Relaxed structures: Fm-3m Ir(111) on P63/mmc Ti2AlC(0001)

4 cells of Ir(111) on 3 of Ti2AlC(0001), with [1-10] along [1-100]; the film is strained by −2.5% and −2.5% in the plane and +1.4% along its normal. The learned potential PET-MAD placed the film on the substrate, for up to three pairs of terminations. DFT then relaxed up to 6 Å on each side of the interface, with the rest of the substrate held and the rest of the film rigid, and the same atoms of each slab alone.

The strained slab of Fm-3m Ir(111) alone (Ir24), relaxed in r2SCAN+rVV10:
24
Lattice="0 5.2862 0 -4.578 -2.6431 0 0 0 25.6" pbc="T T F"
Ir -4.165 -2.398 7.245
Ir -1.876 -1.077 7.246
Ir -4.165 0.244 7.246
Ir -1.876 1.566 7.246
Ir -3.394 -1.06 9.446
Ir -1.105 0.261 9.446
Ir -3.394 1.583 9.446
Ir -1.105 2.904 9.446
Ir -2.627 0.268 11.679
Ir -0.338 1.589 11.679
Ir -2.627 2.911 11.679
Ir -0.338 4.233 11.679
Ir -4.161 -2.384 13.928
Ir -1.872 -1.063 13.928
Ir -4.161 0.259 13.928
Ir -1.872 1.58 13.928
Ir -3.394 -1.065 16.154
Ir -1.105 0.256 16.154
Ir -3.394 1.578 16.154
Ir -1.105 2.9 16.154
Ir -2.63 0.256 18.355
Ir -0.341 1.577 18.355
Ir -2.63 2.899 18.355
Ir -0.341 4.221 18.355
